Relaxed structures: R-3 MgTiO3(10-14) on Pnnm OsP2(010)

2 cells of MgTiO3(10-14) on 5 of OsP2(010), with [1-210] along [100]; the film is strained by +0.9% and −1.3% in the plane and +0.4% along its normal. The learned potential PET-MAD placed the film on the substrate, for up to three pairs of terminations. DFT then relaxed up to 6 Å on each side of the interface, with the rest of the substrate held and the rest of the film rigid, and the same atoms of each slab alone.

The interface (28 Mg, 84 O, 40 Os, 80 P and 28 Ti atoms), relaxed in r2SCAN+rVV10:
260
Lattice="0 5.088 0 -14.6561 0 0 0 0 56" pbc="T T F"
P -11.725 4.272 6.987
P -8.794 4.272 6.987
P -5.863 4.272 6.987
P -2.932 4.272 6.987
P -0.001 4.272 6.987
Os -13.194 2.612 7.849
Os -10.262 2.612 7.849
Os -7.331 2.612 7.849
Os -4.4 2.612 7.849
Os -1.469 2.612 7.849
P -11.725 0.875 8.476
P -8.793 0.875 8.476
P -5.862 0.875 8.476
P -2.931 0.875 8.476
P 0 0.875 8.476
P -13.189 3.369 9.938
P -10.258 3.369 9.938
P -7.326 3.369 9.938
P -4.395 3.369 9.938
P -1.464 3.369 9.938
Os -11.724 0.004 10.694
Os -8.793 0.004 10.694
Os -5.862 0.004 10.694
Os -2.931 0.004 10.694
Os 0.001 0.004 10.694
P -13.188 1.694 11.43
P -10.257 1.694 11.43
P -7.326 1.694 11.43
P -4.394 1.694 11.43
P -1.463 1.694 11.43
P -11.725 4.26 12.881
P -8.794 4.26 12.881
P -5.862 4.26 12.881
P -2.931 4.26 12.881
P 0 4.26 12.881
Os -13.19 2.544 13.629
Os -10.259 2.544 13.629
Os -7.328 2.544 13.629
Os -4.397 2.544 13.629
Os -1.466 2.544 13.629
P -11.725 0.828 14.377
P -8.794 0.828 14.377
P -5.862 0.828 14.377
P -2.931 0.828 14.377
P 0 0.828 14.377
P -13.19 3.372 15.828
P -10.259 3.372 15.828
P -7.328 3.372 15.828
P -4.397 3.372 15.828
P -1.466 3.372 15.828
Os -11.725 0 16.576
Os -8.794 0 16.576
Os -5.862 0 16.576
Os -2.931 0 16.576
Os 0 0 16.576
P -13.19 1.716 17.325
P -10.259 1.716 17.325
P -7.328 1.716 17.325
P -4.397 1.716 17.325
P -1.466 1.716 17.325
P -11.725 4.26 18.776
P -8.794 4.26 18.776
P -5.862 4.26 18.776
P -2.931 4.26 18.776
P 0 4.26 18.776
Os -13.19 2.544 19.524
Os -10.259 2.544 19.524
Os -7.328 2.544 19.524
Os -4.397 2.544 19.524
Os -1.466 2.544 19.524
P -11.725 0.828 20.272
P -8.794 0.828 20.272
P -5.862 0.828 20.272
P -2.931 0.828 20.272
P 0 0.828 20.272
P -13.19 3.372 21.723
P -10.259 3.372 21.723
P -7.328 3.372 21.723
P -4.397 3.372 21.723
P -1.466 3.372 21.723
Os -11.725 0 22.471
Os -8.794 0 22.471
Os -5.862 0 22.471
Os -2.931 0 22.471
Os 0 0 22.471
P -13.19 1.716 23.219
P -10.259 1.716 23.219
P -7.328 1.716 23.219
P -4.397 1.716 23.219
P -1.466 1.716 23.219
P -8.79 4.246 24.667
P -5.868 4.233 24.651
P -2.933 4.242 24.657
P -14.653 4.254 24.675
P -11.731 4.271 24.681
Os -7.323 2.526 25.419
Os -4.404 2.521 25.422
Os -1.464 2.543 25.411
Os -13.191 2.559 25.427
Os -10.265 2.557 25.407
P -5.867 0.807 26.134
P -2.925 0.815 26.149
P -14.653 0.836 26.188
P -11.734 0.844 26.212
P -8.799 0.83 26.166
P -13.194 3.434 27.642
P -10.243 3.449 27.563
P -7.33 3.369 27.617
P -4.427 3.407 27.6
P -1.489 3.402 27.577
Os -5.881 0.029 28.246
Os -2.97 0.043 28.274
Os -8.746 0.057 28.266
Os -0.09 0.062 28.293
Os -11.628 0.109 28.351
P -4.455 1.682 28.994
P -10.153 1.832 29.024
P -13.263 1.762 29.109
P -1.576 1.776 29.061
P -7.264 1.688 29.158
O -3.24 4.484 30.348
O -11.05 4.548 30.419
O -4.436 2.044 30.581
O -8.267 3.918 30.946
O -0.627 3.884 31.011
Ti -2.215 3.105 31.221
Mg -6.367 3.156 31.237
Ti -9.912 3.142 31.348
Mg -13.404 3.203 31.417
O -11.719 2.283 31.491
Ti -3.893 0.325 31.809
Mg -7.725 0.53 31.798
Mg -0.334 0.547 31.926
Ti -11.299 0.571 31.862
O -5.704 4.922 31.971
O -2.16 1.393 32.069
O -9.441 1.45 32.099
O -13.07 5.017 32.195
O -3.078 4.026 32.8
O -6.81 2.122 32.946
O -10.364 4.155 32.899
O -14.196 2.138 33.014
O -4.206 1.245 33.662
O -7.726 4.796 33.749
O -0.47 4.797 33.821
O -11.515 1.225 33.899
Ti -5.898 0.552 34.047
Ti -13.196 0.556 34.123
Mg -9.545 0.565 34.1
Mg -2.238 0.584 34.118
Mg -11.038 3.107 34.49
Ti -7.375 3.095 34.46
Mg -3.71 3.074 34.483
Ti -0.062 3.106 34.502
O -9.043 2.404 34.826
O -1.765 2.41 34.838
O -12.855 3.95 34.824
O -5.509 3.967 34.774
O -6.435 1.552 35.511
O -13.816 1.569 35.567
O -2.889 4.662 35.739
O -10.175 4.649 35.761
O -11.134 2.258 36.482
O -3.806 2.258 36.482
O -7.58 3.802 36.475
O -0.252 3.802 36.475
Mg -12.939 3.118 36.795
Ti -9.269 3.112 36.806
Mg -5.611 3.118 36.795
Ti -1.941 3.112 36.806
Mg -14.417 0.564 37.222
Ti -10.758 0.57 37.211
Mg -7.089 0.564 37.222
Ti -3.43 0.57 37.211
O -8.896 1.421 37.535
O -1.568 1.421 37.535
O -12.447 4.967 37.543
O -5.119 4.967 37.543
O -9.836 4.105 38.28
O -2.508 4.105 38.28
O -13.575 2.121 38.455
O -6.247 2.121 38.455
O -10.964 1.258 39.193
O -3.636 1.258 39.193
O -14.518 4.802 39.201
O -7.19 4.802 39.201
Ti -12.653 0.569 39.524
Mg -8.995 0.574 39.514
Ti -5.325 0.569 39.524
Mg -1.667 0.574 39.514
Ti -14.142 3.114 39.929
Mg -10.473 3.108 39.941
Ti -6.814 3.114 39.929
Mg -3.145 3.108 39.941
O -8.504 2.423 40.261
O -1.175 2.423 40.261
O -12.28 3.965 40.253
O -4.952 3.965 40.253
O -13.22 1.561 40.998
O -5.892 1.561 40.998
O -9.631 4.665 41.173
O -2.303 4.665 41.173
O -10.574 2.258 41.919
O -3.246 2.258 41.919
O -14.349 3.802 41.912
O -7.021 3.802 41.912
Mg -12.379 3.118 42.232
Ti -8.71 3.112 42.242
Mg -5.051 3.118 42.232
Ti -1.382 3.112 42.242
Ti -10.198 0.57 42.648
Ti -2.87 0.57 42.648
Mg -13.857 0.564 42.659
Mg -6.529 0.564 42.659
O -8.336 1.421 42.971
O -1.008 1.421 42.971
O -11.888 4.967 42.98
O -4.56 4.967 42.98
O -9.277 4.105 43.717
O -1.949 4.105 43.717
O -13.021 2.115 43.903
O -5.694 2.115 43.903
O -10.394 1.278 44.614
O -3.066 1.278 44.614
O -13.952 4.796 44.669
O -6.624 4.796 44.669
Ti -12.076 0.571 44.947
Mg -8.438 0.566 44.947
Ti -4.748 0.571 44.947
Mg -1.11 0.566 44.947
Ti -13.604 3.099 45.385
Mg -9.864 3.092 45.382
Ti -6.276 3.099 45.385
Mg -2.536 3.092 45.382
O -11.691 3.967 45.636
O -4.363 3.967 45.636
O -7.938 2.392 45.711
O -0.61 2.392 45.711
O -12.618 1.57 46.432
O -5.29 1.57 46.432
O -9.094 4.65 46.586
O -1.766 4.65 46.586
O -13.71 3.721 47.406
O -6.382 3.721 47.406
O -9.99 2.243 47.473
O -2.662 2.243 47.473
Mg -11.705 3.241 47.527
Mg -4.377 3.241 47.527
Ti -8.166 3.033 47.792
Ti -0.838 3.033 47.792
Mg -13.329 0.481 47.962
Mg -6 0.481 47.962
Ti -9.606 0.42 48.105
Ti -2.278 0.42 48.105
O -7.713 1.399 48.446
O -0.385 1.399 48.446
O -11.369 5.036 48.414
O -4.041 5.036 48.414
O -8.739 4.143 49.083
O -1.411 4.143 49.083

The strained slab of R-3 MgTiO3(10-14) alone (28 Mg, 84 O and 28 Ti atoms), relaxed in r2SCAN+rVV10:
140
Lattice="0 5.088 0 -14.6561 0 0 0 0 32" pbc="T T F"
O -10.751 4.646 6.642
O -3.424 4.646 6.642
O -11.771 2.307 7.28
O -4.443 2.307 7.28
O -8.115 3.759 7.319
O -0.787 3.759 7.319
Ti -9.876 3.29 7.62
Ti -2.548 3.289 7.62
Mg -13.477 3.225 7.76
Mg -6.148 3.225 7.76
Ti -11.309 0.677 7.932
Ti -3.981 0.677 7.932
Mg -7.779 0.463 8.192
Mg -0.451 0.463 8.192
O -9.496 1.462 8.257
O -2.168 1.462 8.257
O -13.095 5.068 8.322
O -5.767 5.068 8.322
O -10.385 4.142 9.142
O -3.057 4.142 9.142
O -14.193 2.138 9.288
O -6.865 2.138 9.288
O -11.538 1.314 10.008
O -4.21 1.314 10.008
O -7.793 4.828 10.088
O -0.465 4.828 10.088
Ti -13.205 0.604 10.331
Ti -5.877 0.604 10.331
Mg -9.616 0.611 10.353
Mg -2.288 0.611 10.353
Mg -11.049 3.135 10.776
Ti -7.405 3.132 10.775
Mg -3.721 3.135 10.776
Ti -0.077 3.132 10.775
O -9.088 2.43 11.109
O -1.76 2.43 11.109
O -12.857 4 11.051
O -5.529 3.999 11.051
O -13.786 1.591 11.813
O -6.458 1.591 11.813
O -10.213 4.688 12.02
O -2.886 4.688 12.02
O -7.593 3.829 12.747
O -0.265 3.829 12.747
O -11.147 2.285 12.754
O -3.819 2.285 12.754
Mg -12.952 3.145 13.067
Ti -9.282 3.14 13.077
Mg -5.624 3.145 13.067
Ti -1.954 3.14 13.077
Mg -14.43 0.592 13.494
Ti -10.771 0.597 13.483
Mg -7.102 0.592 13.494
Ti -3.443 0.597 13.483
O -8.909 1.448 13.806
O -1.581 1.448 13.806
O -12.46 4.994 13.815
O -5.132 4.994 13.815
O -9.849 4.132 14.552
O -2.521 4.132 14.552
O -13.588 2.148 14.727
O -6.26 2.148 14.727
O -10.977 1.286 15.465
O -3.65 1.286 15.465
O -14.531 4.829 15.472
O -7.203 4.829 15.472
Ti -12.666 0.596 15.796
Mg -9.008 0.601 15.786
Ti -5.338 0.596 15.796
Mg -1.68 0.601 15.786
Ti -14.155 3.141 16.201
Mg -10.486 3.135 16.213
Ti -6.827 3.141 16.201
Mg -3.158 3.135 16.213
O -8.516 2.45 16.533
O -1.188 2.45 16.533
O -12.293 3.992 16.525
O -4.965 3.992 16.525
O -13.233 1.588 17.27
O -5.905 1.588 17.27
O -9.644 4.692 17.445
O -2.316 4.692 17.445
O -10.587 2.285 18.191
O -3.259 2.285 18.191
O -14.362 3.829 18.183
O -7.034 3.829 18.183
Mg -12.392 3.145 18.504
Ti -8.723 3.14 18.514
Mg -5.064 3.145 18.504
Ti -1.395 3.14 18.514
Mg -13.87 0.592 18.931
Ti -10.211 0.597 18.919
Mg -6.542 0.592 18.931
Ti -2.883 0.597 18.919
O -8.349 1.448 19.243
O -1.021 1.448 19.243
O -11.901 4.994 19.252
O -4.573 4.994 19.252
O -9.29 4.132 19.989
O -1.962 4.132 19.989
O -13.034 2.142 20.175
O -5.706 2.142 20.175
O -10.407 1.305 20.886
O -3.079 1.305 20.886
O -13.965 4.824 20.941
O -6.637 4.824 20.941
Ti -12.089 0.598 21.219
Mg -8.451 0.593 21.219
Ti -4.761 0.598 21.219
Mg -1.123 0.593 21.219
Ti -13.617 3.126 21.657
Mg -9.877 3.119 21.653
Ti -6.289 3.126 21.657
Mg -2.549 3.119 21.653
O -11.704 3.994 21.907
O -4.376 3.994 21.907
O -7.951 2.419 21.983
O -0.623 2.419 21.983
O -12.631 1.597 22.703
O -5.303 1.597 22.703
O -9.107 4.677 22.858
O -1.779 4.677 22.858
O -10.003 2.27 23.745
O -2.675 2.27 23.745
O -13.723 3.748 23.677
O -6.395 3.748 23.677
Mg -11.718 3.269 23.799
Mg -4.39 3.269 23.799
Ti -8.179 3.06 24.064
Ti -0.851 3.06 24.064
Mg -13.341 0.509 24.234
Mg -6.013 0.509 24.234
Ti -9.619 0.447 24.377
Ti -2.291 0.447 24.377
O -7.726 1.426 24.717
O -0.398 1.426 24.717
O -11.382 5.063 24.686
O -4.054 5.063 24.686
O -8.752 4.17 25.355
O -1.424 4.17 25.355
